Relaxed surfaces of KNbTe2 (P31m)

Miller indices refer to the conventional cell with roughly a = 6.8 Å, c = 8.6 Å. A slab's termination, or an adsorbate's site, needn't be the most stable one. Unless it was free, the lattice is the bulk crystal's, which may come from another functional.

A (10-10) slab (6 K, 6 Nb and 12 Te atoms), relaxed in r2SCAN+rVV10:
24
Lattice="6.9089 0 0 0 8.4814 0 0 0 25.7389" pbc="T T F"
K 2.23 4.278 7.303
Te 0.229 1.449 7.713
Te 4.408 6.959 7.689
Nb 2.434 0.066 8.672
K 5.908 4.208 9.429
Nb 5.29 0.011 9.832
Te 3.533 2.115 9.974
Te 0.982 6.744 10.014
Nb 2.579 0.041 11.537
Te 0.013 1.538 11.812
Te 4.699 6.814 11.913
K 2.232 4.212 12.07
K 5.687 4.212 13.669
Te 1.245 6.814 13.826
Te 3.467 1.538 13.927
Nb 6.034 0.041 14.201
Te 4.437 6.744 15.725
Te 0.078 2.115 15.765
Nb 1.836 0.011 15.907
K 2.454 4.208 16.31
Nb 5.889 0.066 17.067
Te 3.683 1.449 18.025
Te 0.953 6.959 18.05
K 5.685 4.278 18.436

A (0001) slab (12 K, 12 Nb and 24 Te atoms), relaxed in r2SCAN+rVV10 with the first 30 atoms held:
48
Lattice="6.9089 0 0 0 11.9666 0 0 0 32.5228" pbc="T T F"
Nb 1.815 0 12.059
Nb 6.001 1.572 12.059
Nb 2.547 4.411 12.059
Nb 5.269 5.983 12.059
Nb 2.547 7.555 12.059
Nb 6.001 10.395 12.059
Te 3.454 1.994 13.572
Te 0 3.989 13.572
Te 0 7.978 13.572
Te 3.454 9.972 13.572
Te 0 0 14.07
Te 3.454 5.983 14.07
K 2.422 0 16.261
K 5.698 2.098 16.261
K 2.243 3.885 16.261
K 5.877 5.983 16.261
K 2.243 8.081 16.261
K 5.698 9.869 16.261
Te 4.5 0 18.853
Te 1.205 2.086 18.853
Te 4.659 3.897 18.853
Te 1.045 5.983 18.853
Te 4.659 8.07 18.853
Te 1.205 9.88 18.853
Nb 1.815 0 20.541
Nb 6.001 1.572 20.541
Nb 2.547 4.411 20.541
Nb 5.269 5.983 20.541
Nb 2.547 7.555 20.541
Nb 6.001 10.395 20.541
K 5.852 2.074 7.979
K 2.232 11.665 8.011
K 3.391 6.095 8.231
Te 4.528 11.955 10.349
Te 1.255 2.113 10.372
Te 4.663 3.881 10.394
Te 0.961 5.976 10.415
Te 4.697 8.142 10.418
Te 1.22 9.788 10.437
Te 3.524 1.979 21.978
Te 0 3.96 21.973
Te 0.008 7.999 22.015
Te 3.398 9.976 21.979
Te 0.003 0.001 22.587
Te 3.422 5.985 22.61
K 1.523 2.303 24.397
K 6.289 5.9 24.444
K 5.377 9.767 24.475

A (10-11) slab (9 K, 9 Nb and 18 Te atoms), relaxed in r2SCAN+rVV10 with the first 15 atoms held:
36
Lattice="6.9089 0 0 3.4544 10.3795 0 0 0 30.5173" pbc="T T F"
Te 4.659 10.264 12.669
K 5.877 6.943 12.88
Te 6.909 3.596 12.959
Nb 6.001 0.967 14.062
Te 7.954 9.061 14.374
Te 3.454 2.446 14.589
K 2.243 5.734 14.594
Nb 1.815 0.061 15.347
K 5.698 4.703 16.055
Te 4.659 7.858 16.079
Te 6.909 1.703 16.506
Nb 9.456 9.534 16.631
Te 8.113 6.815 17.558
Te 3.454 0.147 17.848
K 2.422 3.494 17.769
Te 4.3 3.754 7.892
K 3.432 0.459 8.076
Nb 2.204 4.203 9.53
Te 0.786 1.918 9.56
Te 7.019 5.991 9.628
Nb 5.199 3.428 10.512
K 9.531 8.258 10.601
Te 4.595 0.854 11.238
Te 3.457 5.145 11.716
Nb 2.505 2.562 11.779
Nb 6.121 7.941 19.025
Te 4.498 5.648 19.233
Te 3.519 9.327 19.646
K 5.683 2.233 19.674
Nb 8.77 6.95 20.108
K 2.312 1.137 21.009
Te 8.221 4.363 20.968
Nb 6.163 6.048 21.329
Te 7.104 8.578 21.583
K 3.519 8.576 23.112
Te 4.667 5.478 23.409

A (11-20) slab (9 K, 9 Nb and 18 Te atoms), relaxed in r2SCAN+rVV10 with the first 12 atoms held:
36
Lattice="8.4814 0 0 0 11.9666 0 0 0 24.8779" pbc="T T F"
Te 6.828 5.983 11.234
Te 6.828 2.086 11.394
Te 6.828 9.88 11.394
Nb 0.035 0 12.004
K 4.237 3.885 12.432
K 4.237 8.081 12.432
K 4.237 0 12.611
Nb 0.035 4.411 12.736
Nb 0.035 7.555 12.736
Te 1.547 1.994 13.643
Te 2.045 5.983 13.643
Te 1.547 9.972 13.643
Te 7.322 0 7.656
Te 7.509 3.91 7.869
Te 7.509 8.056 7.869
K 4.633 2.071 8.527
K 4.628 5.983 8.474
K 4.633 9.896 8.527
Nb 0.14 5.983 9.349
Nb 0.118 1.587 9.485
Nb 0.118 10.38 9.485
Te 2.215 0 10.161
Te 1.849 3.92 10.197
Te 1.849 8.047 10.197
Te 6.553 3.897 14.879
Te 6.553 8.069 14.879
Te 6.422 0 14.98
Nb 8.373 5.983 15.221
Nb 8.412 1.764 15.698
Nb 8.412 10.203 15.698
K 3.821 2.02 16.545
K 3.821 9.947 16.545
K 3.873 5.983 16.587
Te 1.023 3.967 17.076
Te 1.023 7.999 17.076
Te 1.046 0 17.51
